Relaxed crystal structures

TmNi4B (P6/mmm), relaxed in r2SCAN:
{"group": "P6/mmm", "cell": {"a": 4.895, "c": 6.866}, "sites": [["Tm", "1a", 0, 0, 0], ["Tm", "1b", 0, 0, 0.5], ["Ni", "2c", "1/3", "2/3", 0], ["Ni", "6i", 0.5, 0, 0.2907], ["B", "2d", "1/3", "2/3", 0.5]]}

AcNi4B (P6/mmm), relaxed in r2SCAN:
{"group": "P6/mmm", "cell": {"a": 5.163, "c": 6.98}, "sites": [["Ac", "1a", 0, 0, 0], ["Ac", "1b", 0, 0, 0.5], ["Ni", "2c", "1/3", "2/3", 0], ["Ni", "6i", 0.5, 0, 0.2956], ["B", "2d", "1/3", "2/3", 0.5]]}

NdNi4Tl (F-43m), relaxed in r2SCAN:
{"group": "F-43m", "cell": {"a": 7.122}, "sites": [["Nd", "4a", 0, 0, 0], ["Tl", "4c", 0.25, 0.25, 0.25], ["Ni", "16e", 0.6237, 0.6237, 0.6237]]}

LaNi4In (Cmmm), relaxed in r2SCAN:
{"group": "Cmmm", "cell": {"a": 8.986, "b": 5.141, "c": 4.108}, "sites": [["La", "2a", 0, 0, 0], ["Ni", "4g", 0.3081, 0, 0], ["Ni", "4f", 0.25, 0.25, 0.5], ["In", "2c", 0.5, 0, 0.5]]}

La2Ni8In2H (C2/m), no spin, relaxed in r2SCAN:
{"group": "C2/m", "cell": {"a": 10.501, "b": 8.102, "c": 5.297, "beta": 120.91}, "sites": [["La", "4i", 0.2563, 0, 0.5022], ["Ni", "4i", 0.0628, 0, 0.7759], ["Ni", "4i", 0.4404, 0, 0.1752], ["Ni", "4g", 0, 0.2416, 0], ["Ni", "4h", 0, 0.2576, 0.5], ["In", "4e", 0.25, 0.25, 0], ["H", "2a", 0, 0, 0]]}

AcNi4In (Cmmm), relaxed in r2SCAN:
{"group": "Cmmm", "cell": {"a": 9.072, "b": 5.289, "c": 4.112}, "sites": [["Ac", "2a", 0, 0, 0], ["Ni", "4g", 0.312, 0, 0], ["Ni", "4f", 0.25, 0.25, 0.5], ["In", "2c", 0.5, 0, 0.5]]}

Ac2Ni8In2H (C2), no spin, relaxed in r2SCAN:
{"group": "C2", "cell": {"a": 10.612, "b": 8.204, "c": 5.388, "beta": 120.99}, "sites": [["Ac", "4c", 0.2552, 0, 0.5021], ["Ni", "4c", 0.062, -0.0018, 0.7832], ["Ni", "4c", 0.4356, 0, 0.1786], ["Ni", "2a", 0, 0.2495, 0], ["Ni", "2a", 0, 0.7505, 0], ["Ni", "2b", 0, 0.2558, 0.5], ["Ni", "2b", 0, 0.745, 0.5], ["In", "4c", 0.2504, 0.2503, -0.0005], ["H", "2a", 0, 0.0456, 0]]}
